Relaxed structures from a DFT study of atomic F adsorbed on Si-terminated tetragonal MoSi2(112) precovered with 9.7 F per nm²

They can include metastable forms and reference structures, such as a clean host or a free molecule. Learned potentials proposed many of the starting structures, and made any amorphous part.

A slab (F13Mo24Si60), relaxed in rev-vdW-DF2 with the first 48 atoms held:
97
Lattice="12.8556 0 0 -3.222 9.6417 0 0 0 25" pbc="T T F"
Si 3.178 3.18 6
Si 9.606 3.18 6
Si -0.039 6.394 6
Si 6.389 6.394 6
Si 3.172 9.608 6
Si 9.6 9.608 6
Si 5.609 2.397 6.673
Si 12.036 2.397 6.673
Si 2.392 5.611 6.673
Si 8.82 5.611 6.673
Si -0.825 8.825 6.673
Si 5.603 8.825 6.673
Mo 1.581 1.583 7.321
Mo 8.009 1.583 7.321
Mo 4.793 4.797 7.321
Mo 11.22 4.797 7.321
Mo 1.576 8.011 7.321
Mo 8.004 8.011 7.321
Si 3.982 0.769 7.968
Si 10.41 0.769 7.968
Si 0.765 3.983 7.968
Si 7.193 3.983 7.968
Si 3.977 7.197 7.968
Si 10.404 7.197 7.968
Si 3.196 3.199 8.641
Si 9.624 3.199 8.641
Si -0.02 6.413 8.641
Si 6.407 6.413 8.641
Si 3.191 9.627 8.641
Si 9.619 9.627 8.641
Mo 5.597 2.385 9.289
Mo 12.024 2.385 9.289
Mo 2.38 5.599 9.289
Mo 8.808 5.599 9.289
Mo -0.836 8.813 9.289
Mo 5.591 8.813 9.289
Si 1.57 1.571 9.937
Si 7.997 1.571 9.937
Si 4.781 4.785 9.937
Si 11.209 4.785 9.937
Si 1.564 7.999 9.937
Si 7.992 7.999 9.937
Si 4 0.787 10.609
Si 10.428 0.787 10.609
Si 0.784 4.001 10.609
Si 7.212 4.001 10.609
Si 3.995 7.215 10.609
Si 10.423 7.215 10.609
Mo 3.202 3.198 11.248
Mo 9.605 3.168 11.213
Mo 6.385 6.398 11.225
Mo 9.605 9.599 11.223
Mo -0.025 6.416 11.287
Mo 3.18 9.63 11.254
Si 5.619 2.399 11.873
Si 2.38 5.619 11.878
Si 5.598 8.82 11.862
Si 12.064 2.323 11.988
Si 8.803 5.592 11.957
Si -0.892 8.839 12.043
Si 1.628 1.63 12.507
Si 7.989 7.981 12.542
Si 11.139 4.697 12.645
Si 1.606 8.061 12.573
Si 8.004 1.569 12.757
Si 4.794 4.788 12.766
Mo 4.035 0.844 13.149
Mo 0.847 4.016 13.147
Mo 3.988 7.22 13.124
Mo 10.422 0.776 13.174
Mo 7.212 4.005 13.175
Mo -2.424 7.257 13.278
Si 3.191 3.138 13.806
Si 9.602 3.196 13.778
Si -0.212 6.126 13.772
Si 6.362 6.439 13.784
Si 3.128 9.558 13.835
Si 5.739 2.456 14.495
Si 2.721 5.471 14.459
Si 5.541 8.989 14.489
Si 8.913 8.987 14.508
Si 11.604 1.884 15.039
F -0.193 3.184 15.034
F 2.902 0.14 15.06
F 9.411 6.022 15.141
Si -1.045 8.279 15.153
F 0.174 0.811 15.355
Si 8.145 4.927 15.373
F 0.409 7.492 15.472
F 8.41 8.441 15.937
F 5.601 2.358 16.102
F 2.587 5.459 16.067
F 5.462 8.9 16.094
F 8.824 3.911 16.428
F 7.178 5.752 16.369
F 11.078 1.966 16.536
F -1.659 8.295 16.622

A slab (F13Mo24Si60), relaxed in rev-vdW-DF2 with the first 48 atoms held:
97
Lattice="12.8556 0 0 -3.222 9.6417 0 0 0 25" pbc="T T F"
Si 3.178 3.18 6
Si 9.606 3.18 6
Si -0.039 6.394 6
Si 6.389 6.394 6
Si 3.172 9.608 6
Si 9.6 9.608 6
Si 5.609 2.397 6.673
Si 12.036 2.397 6.673
Si 2.392 5.611 6.673
Si 8.82 5.611 6.673
Si -0.825 8.825 6.673
Si 5.603 8.825 6.673
Mo 1.581 1.583 7.321
Mo 8.009 1.583 7.321
Mo 4.793 4.797 7.321
Mo 11.22 4.797 7.321
Mo 1.576 8.011 7.321
Mo 8.004 8.011 7.321
Si 3.982 0.769 7.968
Si 10.41 0.769 7.968
Si 0.765 3.983 7.968
Si 7.193 3.983 7.968
Si 3.977 7.197 7.968
Si 10.404 7.197 7.968
Si 3.196 3.199 8.641
Si 9.624 3.199 8.641
Si -0.02 6.413 8.641
Si 6.407 6.413 8.641
Si 3.191 9.627 8.641
Si 9.619 9.627 8.641
Mo 5.597 2.385 9.289
Mo 12.024 2.385 9.289
Mo 2.38 5.599 9.289
Mo 8.808 5.599 9.289
Mo -0.836 8.813 9.289
Mo 5.591 8.813 9.289
Si 1.57 1.571 9.937
Si 7.997 1.571 9.937
Si 4.781 4.785 9.937
Si 11.209 4.785 9.937
Si 1.564 7.999 9.937
Si 7.992 7.999 9.937
Si 4 0.787 10.609
Si 10.428 0.787 10.609
Si 0.784 4.001 10.609
Si 7.212 4.001 10.609
Si 3.995 7.215 10.609
Si 10.423 7.215 10.609
Mo 9.601 3.171 11.231
Mo -0.045 6.382 11.201
Mo 6.386 6.4 11.217
Mo 3.197 3.202 11.256
Mo 3.177 9.619 11.259
Mo 9.625 9.617 11.277
Si 5.606 2.408 11.877
Si 2.387 5.618 11.937
Si 5.585 8.82 11.859
Si 12.031 2.375 11.963
Si 8.823 5.607 11.959
Si -0.839 8.809 12.002
Si 1.65 1.644 12.521
Si 11.231 4.81 12.649
Si 4.782 4.814 12.7
Si 7.968 7.949 12.66
Si 1.549 7.989 12.739
Si 8.018 1.581 12.75
Mo 10.428 0.768 13.13
Mo 0.791 4.023 13.14
Mo 4.03 7.251 13.139
Mo 4.031 0.821 13.159
Mo 7.211 4.02 13.171
Mo -2.397 7.253 13.244
Si 0.024 6.372 13.728
Si 3.262 3.143 13.826
Si 9.586 3.324 13.751
Si 6.381 6.388 13.761
Si 3.183 9.573 13.805
Si 9.446 9.486 13.86
Si 5.82 2.366 14.491
Si 5.837 8.766 14.472
F 0.64 0.809 14.944
Si 2.17 5.016 14.915
Si 11.242 2.092 14.984
F -0.314 3.153 15.018
F 3.152 6.349 15.092
F -0.135 9.473 15.123
F 9.316 6.102 15.184
Si 8.087 4.967 15.39
Si -1.138 8.147 15.359
F 5.705 2.294 16.101
F 5.707 8.713 16.078
F -0.1 7.194 16.192
F 1.87 4.712 16.45
F 7.082 5.786 16.364
F 11.031 1.905 16.547
F 8.751 3.969 16.469
F -2.098 8.538 16.578

A slab (F13Mo24Si60), relaxed in rev-vdW-DF2 with the first 48 atoms held:
97
Lattice="12.8556 0 0 -3.222 9.6417 0 0 0 25" pbc="T T F"
Si 3.178 3.18 6
Si 9.606 3.18 6
Si -0.039 6.394 6
Si 6.389 6.394 6
Si 3.172 9.608 6
Si 9.6 9.608 6
Si 5.609 2.397 6.673
Si 12.036 2.397 6.673
Si 2.392 5.611 6.673
Si 8.82 5.611 6.673
Si -0.825 8.825 6.673
Si 5.603 8.825 6.673
Mo 1.581 1.583 7.321
Mo 8.009 1.583 7.321
Mo 4.793 4.797 7.321
Mo 11.22 4.797 7.321
Mo 1.576 8.011 7.321
Mo 8.004 8.011 7.321
Si 3.982 0.769 7.968
Si 10.41 0.769 7.968
Si 0.765 3.983 7.968
Si 7.193 3.983 7.968
Si 3.977 7.197 7.968
Si 10.404 7.197 7.968
Si 3.196 3.199 8.641
Si 9.624 3.199 8.641
Si -0.02 6.413 8.641
Si 6.407 6.413 8.641
Si 3.191 9.627 8.641
Si 9.619 9.627 8.641
Mo 5.597 2.385 9.289
Mo 12.024 2.385 9.289
Mo 2.38 5.599 9.289
Mo 8.808 5.599 9.289
Mo -0.836 8.813 9.289
Mo 5.591 8.813 9.289
Si 1.57 1.571 9.937
Si 7.997 1.571 9.937
Si 4.781 4.785 9.937
Si 11.209 4.785 9.937
Si 1.564 7.999 9.937
Si 7.992 7.999 9.937
Si 4 0.787 10.609
Si 10.428 0.787 10.609
Si 0.784 4.001 10.609
Si 7.212 4.001 10.609
Si 3.995 7.215 10.609
Si 10.423 7.215 10.609
Mo 3.19 3.192 11.244
Mo 9.605 3.177 11.233
Mo 6.382 6.39 11.21
Mo -0.027 6.41 11.29
Mo 3.188 9.638 11.291
Mo 9.629 9.611 11.297
Si 5.629 2.373 11.898
Si 2.371 5.614 11.886
Si 5.569 8.831 11.882
Si 12.042 2.367 11.972
Si 8.792 5.604 11.955
Si -0.849 8.82 12.029
Si 1.638 1.622 12.52
Si 1.589 8.028 12.537
Si 8.043 1.611 12.62
Si 11.155 4.727 12.603
Si 4.759 4.774 12.712
Si 7.937 7.925 12.673
Mo 10.426 0.764 13.122
Mo 0.828 4.016 13.149
Mo 3.991 7.21 13.124
Mo 4.062 0.829 13.155
Mo 7.188 4.024 13.178
Mo -2.413 7.242 13.242
Si 3.132 3.135 13.801
Si 9.525 3.238 13.78
Si -0.208 6.117 13.808
Si 6.354 6.353 13.769
Si 9.399 9.467 13.877
Si 3.01 9.38 13.984
Si 5.512 2.679 14.503
Si 2.74 5.485 14.486
Si 5.959 8.643 14.485
Si 11.242 2.086 14.986
F -0.281 3.102 15.041
F 3.051 0.019 15.113
F 0.529 0.633 15.133
F 9.33 6.106 15.149
Si -1.07 8.26 15.139
F 6.896 0.42 15.339
Si 8.105 4.961 15.382
F 0.336 7.304 15.441
F 5.351 2.677 16.108
F 2.58 5.418 16.09
F 5.983 8.58 16.09
F 7.11 5.788 16.355
F 11.003 1.901 16.544
F 8.794 3.989 16.468
F -1.689 8.22 16.601

A slab (F13Mo24Si60), relaxed in rev-vdW-DF2 with the first 48 atoms held:
97
Lattice="12.8556 0 0 -3.222 9.6417 0 0 0 25" pbc="T T F"
Si 3.178 3.18 6
Si 9.606 3.18 6
Si -0.039 6.394 6
Si 6.389 6.394 6
Si 3.172 9.608 6
Si 9.6 9.608 6
Si 5.609 2.397 6.673
Si 12.036 2.397 6.673
Si 2.392 5.611 6.673
Si 8.82 5.611 6.673
Si -0.825 8.825 6.673
Si 5.603 8.825 6.673
Mo 1.581 1.583 7.321
Mo 8.009 1.583 7.321
Mo 4.793 4.797 7.321
Mo 11.22 4.797 7.321
Mo 1.576 8.011 7.321
Mo 8.004 8.011 7.321
Si 3.982 0.769 7.968
Si 10.41 0.769 7.968
Si 0.765 3.983 7.968
Si 7.193 3.983 7.968
Si 3.977 7.197 7.968
Si 10.404 7.197 7.968
Si 3.196 3.199 8.641
Si 9.624 3.199 8.641
Si -0.02 6.413 8.641
Si 6.407 6.413 8.641
Si 3.191 9.627 8.641
Si 9.619 9.627 8.641
Mo 5.597 2.385 9.289
Mo 12.024 2.385 9.289
Mo 2.38 5.599 9.289
Mo 8.808 5.599 9.289
Mo -0.836 8.813 9.289
Mo 5.591 8.813 9.289
Si 1.57 1.571 9.937
Si 7.997 1.571 9.937
Si 4.781 4.785 9.937
Si 11.209 4.785 9.937
Si 1.564 7.999 9.937
Si 7.992 7.999 9.937
Si 4 0.787 10.609
Si 10.428 0.787 10.609
Si 0.784 4.001 10.609
Si 7.212 4.001 10.609
Si 3.995 7.215 10.609
Si 10.423 7.215 10.609
Mo 3.192 3.197 11.242
Mo 9.603 3.176 11.234
Mo -0.037 6.388 11.22
Mo 6.394 6.393 11.222
Mo 3.165 9.622 11.276
Mo 9.623 9.617 11.277
Si 2.386 5.626 11.854
Si 5.589 8.836 11.855
Si 5.607 2.382 11.973
Si 12.035 2.386 11.957
Si 8.815 5.594 11.966
Si -0.849 8.793 11.987
Si 1.635 1.645 12.508
Si 7.971 7.943 12.635
Si 8.02 1.6 12.682
Si 4.781 4.785 12.701
Si 11.22 4.79 12.655
Si 1.577 8.009 12.731
Mo 10.438 0.768 13.127
Mo 0.815 4.021 13.131
Mo 3.998 7.209 13.11
Mo 3.983 0.808 13.166
Mo 7.241 4.06 13.218
Mo -2.397 7.247 13.232
Si -0.002 6.307 13.737
Si 3.157 3.165 13.811
Si 9.593 3.266 13.762
Si 6.339 6.385 13.768
Si 3.306 9.535 13.851
Si 9.446 9.476 13.85
Si 2.593 5.551 14.447
Si 5.878 8.711 14.477
F 0.617 0.8 14.96
Si 5.334 1.695 14.978
Si 11.31 2.092 14.965
F -0.257 3.172 15.013
F 6.277 3.052 15.137
F -0.199 9.457 15.113
F 9.497 6.202 15.152
Si 8.255 5.103 15.36
Si -1.181 8.125 15.351
F 2.505 5.537 16.058
F 5.766 8.7 16.086
F -0.131 7.182 16.171
F 7.272 5.935 16.34
F 8.878 4.082 16.443
F 5.048 1.402 16.518
F 11.1 1.905 16.529
F -2.148 8.498 16.57

A slab (F12Mo24Si60), relaxed in rev-vdW-DF2 with the first 48 atoms held:
96
Lattice="12.8556 0 0 -3.222 9.6417 0 0 0 25" pbc="T T F"
Si 3.178 3.18 6
Si 9.606 3.18 6
Si -0.039 6.394 6
Si 6.389 6.394 6
Si 3.172 9.608 6
Si 9.6 9.608 6
Si 5.609 2.397 6.673
Si 12.036 2.397 6.673
Si 2.392 5.611 6.673
Si 8.82 5.611 6.673
Si -0.825 8.825 6.673
Si 5.603 8.825 6.673
Mo 1.581 1.583 7.321
Mo 8.009 1.583 7.321
Mo 4.793 4.797 7.321
Mo 11.22 4.797 7.321
Mo 1.576 8.011 7.321
Mo 8.004 8.011 7.321
Si 3.982 0.769 7.968
Si 10.41 0.769 7.968
Si 0.765 3.983 7.968
Si 7.193 3.983 7.968
Si 3.977 7.197 7.968
Si 10.404 7.197 7.968
Si 3.196 3.199 8.641
Si 9.624 3.199 8.641
Si -0.02 6.413 8.641
Si 6.407 6.413 8.641
Si 3.191 9.627 8.641
Si 9.619 9.627 8.641
Mo 5.597 2.385 9.289
Mo 12.024 2.385 9.289
Mo 2.38 5.599 9.289
Mo 8.808 5.599 9.289
Mo -0.836 8.813 9.289
Mo 5.591 8.813 9.289
Si 1.57 1.571 9.937
Si 7.997 1.571 9.937
Si 4.781 4.785 9.937
Si 11.209 4.785 9.937
Si 1.564 7.999 9.937
Si 7.992 7.999 9.937
Si 4 0.787 10.609
Si 10.428 0.787 10.609
Si 0.784 4.001 10.609
Si 7.212 4.001 10.609
Si 3.995 7.215 10.609
Si 10.423 7.215 10.609
Mo 3.195 3.193 11.246
Mo 3.175 9.628 11.245
Mo 9.607 9.601 11.217
Mo 9.607 3.175 11.258
Mo -0.02 6.413 11.293
Mo 6.392 6.399 11.264
Si 5.598 2.381 11.854
Si 2.381 5.615 11.88
Si 8.793 5.613 11.947
Si 5.601 8.818 11.861
Si 12.057 2.324 12.002
Si -0.892 8.845 12.033
Si 1.618 1.623 12.522
Si 11.177 4.741 12.588
Si 8.024 8.02 12.592
Si 1.61 8.056 12.552
Si 7.994 1.567 12.729
Si 4.791 4.797 12.748
Mo 4.036 0.829 13.149
Mo 7.186 3.974 13.132
Mo 3.989 7.217 13.129
Mo 10.407 0.772 13.163
Mo 0.839 4.024 13.154
Mo -2.411 7.244 13.243
Si 3.186 3.122 13.802
Si 9.538 3.287 13.805
Si -0.191 6.144 13.811
Si 6.351 6.529 13.836
Si 3.119 9.56 13.817
Si 5.684 2.47 14.468
Si 2.727 5.451 14.454
Si 5.486 9.075 14.494
Si 9.018 9.182 14.501
Si 11.251 2.144 14.986
F -0.234 3.105 15.045
Si 8.053 5.2 15.016
F 3.082 0.023 15.087
F 0.538 0.602 15.125
F 9.441 6.127 15.093
Si -1.09 8.296 15.101
F 0.372 7.285 15.3
F 8.492 8.553 15.899
F 5.613 2.378 16.079
F 2.61 5.444 16.067
F 5.425 8.985 16.104
F 10.965 2.044 16.553
F 7.793 5.004 16.574
F -1.539 8.207 16.622
